Relaxed structures from a DFT study of an adlayer of OH on Si-terminated NiSi2(111)

They can include metastable forms and reference structures, such as a clean host or a free molecule. Learned potentials proposed many of the starting structures, and made any amorphous part.

A slab (H18Ni36O18Si72), relaxed in rev-vdW-DF2 with the first 54 atoms held:
144
Lattice="11.5344 0 0 -5.7672 9.9891 0 0 0 27.5" pbc="T T F"
Si 0 2.22 6
Si 3.845 2.22 6
Si 7.69 2.22 6
Si -1.922 5.55 6
Si 1.922 5.55 6
Si 5.767 5.55 6
Si -3.845 8.879 6
Si 0 8.879 6
Si 3.845 8.879 6
Ni 1.922 1.11 6.785
Ni 5.767 1.11 6.785
Ni 9.612 1.11 6.785
Ni 0 4.44 6.785
Ni 3.845 4.44 6.785
Ni 7.69 4.44 6.785
Ni -1.922 7.769 6.785
Ni 1.922 7.769 6.785
Ni 5.767 7.769 6.785
Si 0 0 7.57
Si 3.845 0 7.57
Si 7.69 0 7.57
Si -1.922 3.33 7.57
Si 1.922 3.33 7.57
Si 5.767 3.33 7.57
Si -3.845 6.659 7.57
Si 0 6.659 7.57
Si 3.845 6.659 7.57
Si 1.922 1.11 9.139
Si 5.767 1.11 9.139
Si 9.612 1.11 9.139
Si 0 4.44 9.139
Si 3.845 4.44 9.139
Si 7.69 4.44 9.139
Si -1.922 7.769 9.139
Si 1.922 7.769 9.139
Si 5.767 7.769 9.139
Ni 0 0 9.924
Ni 3.845 0 9.924
Ni 7.69 0 9.924
Ni -1.922 3.33 9.924
Ni 1.922 3.33 9.924
Ni 5.767 3.33 9.924
Ni -3.845 6.659 9.924
Ni 0 6.659 9.924
Ni 3.845 6.659 9.924
Si 0 2.22 10.709
Si 3.845 2.22 10.709
Si 7.69 2.22 10.709
Si -1.922 5.55 10.709
Si 1.922 5.55 10.709
Si 5.767 5.55 10.709
Si -3.845 8.879 10.709
Si 0 8.879 10.709
Si 3.845 8.879 10.709
Si 3.873 0.007 12.287
Si -1.866 3.306 12.28
Si 1.962 3.315 12.286
Si 5.779 3.318 12.307
Si 3.878 6.635 12.255
Si -3.844 6.673 12.295
Si 0.021 6.671 12.273
Si -5.743 9.982 12.287
Si 1.94 9.969 12.279
Ni 7.737 2.208 13
Ni -1.912 5.534 12.983
Ni 1.953 5.573 13.004
Ni 3.851 8.82 13.035
Ni 0.077 2.199 13.101
Ni 3.868 2.2 13.115
Ni 5.779 5.542 13.093
Ni -3.819 8.923 13.068
Ni 0.031 8.882 13.084
Si 9.677 1.081 13.816
Si 0.016 4.436 13.822
Si 3.829 4.438 13.928
Si 7.721 4.422 13.87
Si -1.912 7.769 13.854
Si 5.801 7.766 13.916
Si 5.801 1.116 13.952
Si 1.931 7.767 13.999
Si 1.987 1.129 14.113
Si 7.752 2.179 15.324
Si -1.962 5.581 15.335
Si 1.862 5.609 15.346
Si 3.875 8.834 15.407
Si 5.746 5.451 15.492
Si 0.025 8.877 15.479
Si -3.857 8.954 15.462
Si 0.127 2.201 15.564
Si 3.925 2.241 15.597
Ni 9.667 1.084 16.005
Ni -0.023 4.499 16.014
Ni -1.913 7.822 16.073
Ni 7.712 4.352 16.151
Ni 3.737 4.516 16.175
Ni 5.894 7.657 16.166
Ni 5.952 1.14 16.255
Ni 1.811 7.743 16.399
Ni 1.99 1.084 16.595
Si -1.858 3.315 16.751
Si 3.856 6.729 16.876
Si -1.718 9.98 16.977
Si 7.445 6.197 17.389
Si 1.636 9.793 17.524
Si 6.571 2.953 17.622
O 8.943 0.435 17.724
O -2.794 7.228 17.802
O 2.668 4.091 17.865
O 0.126 5.259 17.854
O 5.914 8.609 17.95
Si 0.758 6.795 18.211
Si 0.834 0.105 18.353
Si 2.33 2.521 18.36
O -1.624 3.356 18.419
O 5.32 3.797 18.384
H 9.669 0.48 18.452
H -0.419 4.747 18.504
O 4.167 6.882 18.533
H -2.079 6.972 18.456
H 5.198 8.179 18.504
H 2.462 4.766 18.555
O -1.516 9.769 18.675
H 5.682 4.62 18.817
H 9.033 3.129 18.866
O 6.838 5.896 18.937
O 10.997 0.811 19.041
O 7.505 2.587 19.003
H 4.095 0.728 19.08
H -0.51 1.796 19.096
H 4.385 2.8 19.147
H 3.347 6.822 19.1
O -0.55 7.325 19.128
H -0.798 8.281 19.126
O 1.217 9.818 19.166
H 7.423 1.655 19.318
O 3.652 2.122 19.336
H 0.239 9.85 19.261
O 1.156 2.858 19.519
O 1.847 6.374 19.477
H 6.656 6.69 19.471
H -3.136 9.488 19.531
O -4.053 9.776 19.728
H 1.309 2.345 20.333
H 1.438 6.332 20.36
